Relaxed crystal structures

CaGe2O5 (Cmce), relaxed in r2SCAN:
{"group": "Cmce", "cell": {"a": 5.398, "b": 9.655, "c": 13.406}, "sites": [["Ca", "8f", 0, 0.6612, 0.4123], ["Ge", "8f", 0, 0.3216, 0.3245], ["Ge", "8f", 0, -0.0102, 0.3653], ["O", "8f", 0, -0.0077, 0.2358], ["O", "8e", 0.25, 0.2444, 0.25], ["O", "8f", 0, 0.1619, 0.4086], ["O", "16g", 0.2423, 0.3988, 0.4165]]}

CaGe2O5 (Pbca), relaxed in r2SCAN:
{"group": "Pbca", "cell": {"a": 5.372, "b": 9.619, "c": 13.522}, "sites": [["Ca", "8c", -0.0131, 0.1545, 0.0804], ["Ge", "8c", 0.0104, 0.1768, 0.8235], ["Ge", "8c", 0.0269, 0.0109, 0.6376], ["O", "8c", 0.0234, 0.0025, 0.7662], ["O", "8c", 0.0283, 0.1612, 0.405], ["O", "8c", 0.1966, 0.5726, 0.5777], ["O", "8c", 0.2087, 0.2552, 0.2229], ["O", "8c", 0.2131, 0.6212, 0.9067]]}

CaGe2O5 (P-1), relaxed in r2SCAN:
{"group": "P-1", "cell": {"a": 5.283, "b": 5.269, "c": 7.655, "alpha": 81.77, "beta": 109.18, "gamma": 117.64}, "sites": [["Ca", "2i", 0.6565, 0.7581, 0.327], ["Ge", "2i", 0.2312, 0.1011, 0.1699], ["Ge", "2i", 0.9367, 0.4085, 0.1719], ["O", "2i", 0.1928, -0.0105, 0.9383], ["O", "2i", 0.7486, 0.5095, 0.9394], ["O", "2i", 0.1433, 0.7574, 0.2872], ["O", "2i", 0.6332, 0.2571, 0.2731], ["O", "2i", 0.1726, 0.2568, 0.3538]]}

BaGe2O5 (C2/m), relaxed in r2SCAN:
{"group": "C2/m", "cell": {"a": 9.913, "b": 5.622, "c": 8.639, "beta": 124.06}, "sites": [["Ba", "4i", 0.2432, 0, 0.327], ["Ge", "4i", 0.1406, 0, 0.7792], ["Ge", "4i", 0.4844, 0, 0.1455], ["O", "4g", 0, 0.2763, 0], ["O", "4i", 0.2596, 0, 0.6829], ["O", "4i", 0.2606, 0, 0.0212], ["O", "8j", 0.0085, 0.2554, 0.691]]}

CaGe2O5 (Pbca), relaxed in r2SCAN:
{"group": "Pbca", "cell": {"a": 5.234, "b": 9.471, "c": 13.999}, "sites": [["Ca", "8c", -0.01, 0.3556, 0.0765], ["Ge", "8c", 0.0352, 0.037, 0.1583], ["Ge", "8c", 0.0189, 0.6848, 0.1655], ["O", "8c", 0.1274, 0.2206, 0.2161], ["O", "8c", 0.0043, 0.8602, 0.1115], ["O", "8c", 0.2283, 0.6065, 0.0683], ["O", "8c", 0.091, 0.503, 0.2198], ["O", "8c", -0.2627, 0.6211, 0.0985]]}

CaGe2O5 (Pbcn), relaxed in r2SCAN:
{"group": "Pbcn", "cell": {"a": 13.627, "b": 5.342, "c": 9.673}, "sites": [["Ca", "8d", 0.0831, 0.7435, 0.8927], ["Ge", "8d", 0.1756, 0.744, 0.5545], ["Ge", "8d", 0.1396, 0.7739, 0.2201], ["O", "8d", 0.2328, 0.7336, 0.7279], ["O", "8d", 0.0978, 0.7239, 0.3906], ["O", "8d", 0.0784, 0.0469, 0.1533], ["O", "8d", 0.2243, 0.955, 0.9873], ["O", "8d", 0.0929, 0.5303, 0.1133]]}

CaGe2O5 (C2/c), relaxed in r2SCAN:
{"group": "C2/c", "cell": {"a": 29.061, "b": 5.356, "c": 9.646, "beta": 110.86}, "sites": [["Ca", "8f", 0.0416, 0.7418, 0.9371], ["Ca", "8f", 0.2098, 0.2389, 0.1109], ["Ge", "8f", 0.0884, 0.7425, 0.6497], ["Ge", "8f", 0.0699, 0.7752, 0.2957], ["Ge", "8f", 0.1623, 0.2415, 0.7283], ["Ge", "8f", 0.1812, 0.2754, 0.4141], ["O", "8f", 0.1172, 0.7309, 0.8543], ["O", "8f", 0.049, 0.722, 0.444], ["O", "8f", 0.0395, 0.0488, 0.197], ["O", "8f", 0.1121, 0.9562, 0.1068], ["O", "8f", 0.0467, 0.5312, 0.1642], ["O", "8f", 0.1339, 0.2294, 0.8717], ["O", "8f", 0.2025, 0.2237, 0.6088], ["O", "8f", 0.2114, 0.5516, 0.3843], ["O", "8f", 0.1386, 0.457, 0.136], ["O", "8f", 0.2037, 0.0356, 0.3278]]}
